Relaxed crystal structures

Li4O (P6/mmm), relaxed in r2SCAN:
{"group": "P6/mmm", "cell": {"a": 3.486, "c": 6.395}, "sites": [["Li", "2c", "1/3", "2/3", 0], ["Li", "2e", 0, 0, 0.3078], ["O", "1a", 0, 0, 0]]}

Li4O (R-3m), relaxed in r2SCAN:
{"group": "R-3m", "cell": {"a": 3.412, "c": 17.397}, "sites": [["O", "3a", 0, 0, 0], ["Li", "6c", 0, 0, 0.114], ["Li", "6c", 0, 0, 0.3642]]}

Li4O (I41/amd), relaxed in r2SCAN:
{"group": "I4_1/amd", "origin": 2, "cell": {"a": 4.919, "c": 9.563}, "sites": [["O", "4a", 0, 0.75, 0.125], ["Li", "16f", 0.2237, 0, 0]]}

Li4O (P-3m1), relaxed in r2SCAN:
{"group": "P-3m1", "cell": {"a": 3.211, "c": 120.808}, "sites": [["O", "2d", "2/3", "1/3", 0.011], ["O", "2c", 0, 0, 0.0329], ["O", "2d", "1/3", "2/3", 0.0548], ["O", "2d", "2/3", "1/3", 0.0768], ["O", "2c", 0, 0, 0.0987], ["O", "2d", "1/3", "2/3", 0.1206], ["O", "2d", "2/3", "1/3", 0.1426], ["O", "2c", 0, 0, 0.1645], ["Li", "2d", "1/3", "2/3", 0.0055], ["Li", "2c", 0, 0, 0.0165], ["Li", "2d", "2/3", "1/3", 0.0274], ["Li", "2d", "1/3", "2/3", 0.0384], ["Li", "2c", 0, 0, 0.0493], ["Li", "2d", "2/3", "1/3", 0.0603], ["Li", "2d", "1/3", "2/3", 0.0713], ["Li", "2c", 0, 0, 0.0823], ["Li", "2d", "2/3", "1/3", 0.0932], ["Li", "2d", "1/3", "2/3", 0.1042], ["Li", "2c", 0, 0, 0.1152], ["Li", "2d", "2/3", "1/3", 0.1261], ["Li", "2d", "1/3", "2/3", 0.1371], ["Li", "2c", 0, 0, 0.148], ["Li", "2d", "2/3", "1/3", 0.1591], ["Li", "2d", "1/3", "2/3", 0.1695], ["Li", "2c", 0, 0, 0.1838], ["Li", "2d", "2/3", "1/3", 0.2022], ["Li", "2c", 0, 0, 0.2229], ["Li", "2d", "1/3", "2/3", 0.2435], ["Li", "2d", "2/3", "1/3", 0.2641], ["Li", "2c", 0, 0, 0.2847], ["Li", "2d", "1/3", "2/3", 0.3051], ["Li", "2d", "2/3", "1/3", 0.3256], ["Li", "2c", 0, 0, 0.3461], ["Li", "2d", "1/3", "2/3", 0.3666], ["Li", "2d", "2/3", "1/3", 0.3871], ["Li", "2c", 0, 0, 0.4077], ["Li", "2d", "1/3", "2/3", 0.4282], ["Li", "2d", "2/3", "1/3", 0.4487], ["Li", "2c", 0, 0, 0.4692], ["Li", "2d", "1/3", "2/3", 0.4897]]}

Li4O (P4/nmm), relaxed in r2SCAN:
{"group": "P4/nmm", "origin": 2, "cell": {"a": 3.245, "c": 99.665}, "sites": [["O", "2c", 0.25, 0.25, 0.0115], ["O", "2c", 0.75, 0.75, 0.0344], ["O", "2c", 0.25, 0.25, 0.0573], ["O", "2c", 0.75, 0.75, 0.0802], ["O", "2c", 0.25, 0.25, 0.1032], ["O", "2c", 0.75, 0.75, 0.1261], ["O", "2c", 0.25, 0.25, 0.149], ["O", "2c", 0.75, 0.75, 0.172], ["Li", "2a", 0.75, 0.25, 0], ["Li", "4f", 0.75, 0.25, 0.0229], ["Li", "4f", 0.75, 0.25, 0.0459], ["Li", "4f", 0.75, 0.25, 0.0688], ["Li", "4f", 0.75, 0.25, 0.0917], ["Li", "4f", 0.75, 0.25, 0.1146], ["Li", "4f", 0.75, 0.25, 0.1375], ["Li", "4f", 0.75, 0.25, 0.1605], ["Li", "4f", 0.75, 0.25, 0.1834], ["Li", "2c", 0.75, 0.75, 0.2091], ["Li", "2c", 0.25, 0.25, 0.2301], ["Li", "2c", 0.75, 0.75, 0.2497], ["Li", "2c", 0.25, 0.25, 0.2699], ["Li", "2c", 0.75, 0.75, 0.2901], ["Li", "2c", 0.25, 0.25, 0.31], ["Li", "2c", 0.75, 0.75, 0.33], ["Li", "2c", 0.25, 0.25, 0.35], ["Li", "2c", 0.75, 0.75, 0.37], ["Li", "2c", 0.25, 0.25, 0.3901], ["Li", "2c", 0.75, 0.75, 0.4101], ["Li", "2c", 0.25, 0.25, 0.43], ["Li", "2c", 0.75, 0.75, 0.45], ["Li", "2c", 0.25, 0.25, 0.47], ["Li", "2c", 0.75, 0.75, 0.49]]}

Li4O (P-3m1), relaxed in r2SCAN:
{"group": "P-3m1", "cell": {"a": 3.195, "c": 124.366}, "sites": [["O", "2d", "2/3", "1/3", 0.0107], ["O", "2c", 0, 0, 0.032], ["O", "2d", "1/3", "2/3", 0.0534], ["O", "2d", "2/3", "1/3", 0.0748], ["O", "2c", 0, 0, 0.0961], ["O", "2d", "1/3", "2/3", 0.1175], ["O", "2d", "2/3", "1/3", 0.1389], ["O", "2c", 0, 0, 0.1603], ["Li", "2d", "1/3", "2/3", 0.0053], ["Li", "2c", 0, 0, 0.016], ["Li", "2d", "2/3", "1/3", 0.0267], ["Li", "2d", "1/3", "2/3", 0.0374], ["Li", "2c", 0, 0, 0.0481], ["Li", "2d", "2/3", "1/3", 0.0588], ["Li", "2d", "1/3", "2/3", 0.0694], ["Li", "2c", 0, 0, 0.0801], ["Li", "2d", "2/3", "1/3", 0.0908], ["Li", "2d", "1/3", "2/3", 0.1015], ["Li", "2c", 0, 0, 0.1122], ["Li", "2d", "2/3", "1/3", 0.1229], ["Li", "2d", "1/3", "2/3", 0.1335], ["Li", "2c", 0, 0, 0.1442], ["Li", "2d", "2/3", "1/3", 0.1549], ["Li", "2d", "1/3", "2/3", 0.1655], ["Li", "2d", "2/3", "1/3", 0.1896], ["Li", "2c", 0, 0, 0.2087], ["Li", "2d", "1/3", "2/3", 0.2287], ["Li", "2d", "2/3", "1/3", 0.2489], ["Li", "2c", 0, 0, 0.2691], ["Li", "2d", "1/3", "2/3", 0.2892], ["Li", "2d", "2/3", "1/3", 0.3093], ["Li", "2c", 0, 0, 0.3293], ["Li", "2d", "1/3", "2/3", 0.3494], ["Li", "2d", "2/3", "1/3", 0.3694], ["Li", "2c", 0, 0, 0.3895], ["Li", "2d", "1/3", "2/3", 0.4096], ["Li", "2d", "2/3", "1/3", 0.4297], ["Li", "2c", 0, 0, 0.4498], ["Li", "2d", "1/3", "2/3", 0.4698], ["Li", "2d", "2/3", "1/3", 0.49]]}

Li4O (Pmmn), relaxed in r2SCAN:
{"group": "Pmmn", "origin": 2, "cell": {"a": 4.614, "b": 3.199, "c": 72.307}, "sites": [["O", "2a", 0.25, 0.25, 0.0112], ["O", "2a", 0.75, 0.75, 0.0336], ["O", "2a", 0.25, 0.25, 0.056], ["O", "2a", 0.75, 0.75, 0.0784], ["O", "2a", 0.25, 0.25, 0.1008], ["O", "2a", 0.75, 0.75, 0.1233], ["O", "2a", 0.25, 0.25, 0.1456], ["O", "2a", 0.75, 0.75, 0.1683], ["Li", "4f", -0.0001, 0.75, 0.0112], ["Li", "4f", 0.0001, 0.25, 0.0336], ["Li", "4f", -0.0001, 0.75, 0.056], ["Li", "4f", 0.0001, 0.25, 0.0784], ["Li", "4f", 0, 0.75, 0.1009], ["Li", "4f", -0.0001, 0.25, 0.1232], ["Li", "4f", 0.0022, 0.75, 0.1457], ["Li", "4f", -0.0105, 0.25, 0.1677], ["Li", "4f", -0.0089, 0.75, 0.1934], ["Li", "2b", 0.75, 0.25, 0.2237], ["Li", "2b", 0.25, 0.75, 0.2367], ["Li", "2b", 0.75, 0.25, 0.2616], ["Li", "2b", 0.25, 0.75, 0.2797], ["Li", "2b", 0.75, 0.25, 0.3022], ["Li", "2b", 0.25, 0.75, 0.322], ["Li", "2b", 0.75, 0.25, 0.3436], ["Li", "2b", 0.25, 0.75, 0.364], ["Li", "2b", 0.75, 0.25, 0.3853], ["Li", "2b", 0.25, 0.75, 0.4059], ["Li", "2b", 0.75, 0.25, 0.4271], ["Li", "2b", 0.25, 0.75, 0.4477], ["Li", "2b", 0.75, 0.25, 0.4688], ["Li", "2b", 0.25, 0.75, 0.4895]]}

Li4O (P21/m), relaxed in r2SCAN:
{"group": "P2_1/m", "cell": {"a": 3.17, "b": 4.616, "c": 37.526, "beta": 94.17}, "sites": [["Li", "2e", 0.0792, 0.25, 0.3004], ["Li", "2e", 0.4072, 0.25, 0.8219], ["Li", "2e", 0.3427, 0.25, 0.9015], ["Li", "2e", 0.2681, 0.25, 0.9809], ["Li", "2e", 0.0697, 0.25, 0.2207], ["Li", "2e", 0.1895, 0.25, 0.06], ["Li", "2e", 0.1214, 0.25, 0.1399], ["Li", "2e", 0.433, 0.25, 0.7413], ["Li", "4f", 0.1566, 0.5006, 0.3916], ["Li", "4f", 0.2313, 0.4996, 0.4783], ["Li", "4f", 0.3061, 0.5004, 0.5652], ["Li", "4f", 0.3808, 0.5089, 0.6519], ["O", "2e", 0.121, 0.25, 0.3502], ["O", "2e", 0.1941, 0.25, 0.4351], ["O", "2e", 0.2688, 0.25, 0.5218], ["O", "2e", 0.3441, 0.25, 0.6093]]}

Li4O (Pmmn), relaxed in r2SCAN:
{"group": "Pmmn", "origin": 2, "cell": {"a": 4.579, "b": 3.183, "c": 74.841}, "sites": [["O", "2a", 0.25, 0.25, 0.0109], ["O", "2a", 0.75, 0.75, 0.0326], ["O", "2a", 0.25, 0.25, 0.0543], ["O", "2a", 0.75, 0.75, 0.076], ["O", "2a", 0.25, 0.25, 0.0977], ["O", "2a", 0.75, 0.75, 0.1193], ["O", "2a", 0.25, 0.25, 0.1414], ["O", "2a", 0.75, 0.75, 0.1618], ["Li", "4f", -0.0003, 0.75, 0.0109], ["Li", "4f", 0.0003, 0.25, 0.0326], ["Li", "4f", -0.0003, 0.75, 0.0543], ["Li", "4f", 0.0002, 0.25, 0.076], ["Li", "4f", -0.0004, 0.75, 0.0977], ["Li", "4f", -0.0004, 0.25, 0.1194], ["Li", "4f", 0.0006, 0.75, 0.141], ["Li", "4f", -0.0086, 0.25, 0.1627], ["Li", "2a", 0.75, 0.75, 0.1867], ["Li", "2a", 0.25, 0.25, 0.2076], ["Li", "2a", 0.75, 0.75, 0.2268], ["Li", "2a", 0.25, 0.25, 0.2479], ["Li", "2a", 0.75, 0.75, 0.2674], ["Li", "2a", 0.25, 0.25, 0.288], ["Li", "2a", 0.75, 0.75, 0.3078], ["Li", "2a", 0.25, 0.25, 0.3283], ["Li", "2a", 0.75, 0.75, 0.3484], ["Li", "2a", 0.25, 0.25, 0.3687], ["Li", "2a", 0.75, 0.75, 0.3888], ["Li", "2a", 0.25, 0.25, 0.409], ["Li", "2a", 0.75, 0.75, 0.4292], ["Li", "2a", 0.25, 0.25, 0.4494], ["Li", "2a", 0.75, 0.75, 0.4697], ["Li", "2a", 0.25, 0.25, 0.4899]]}
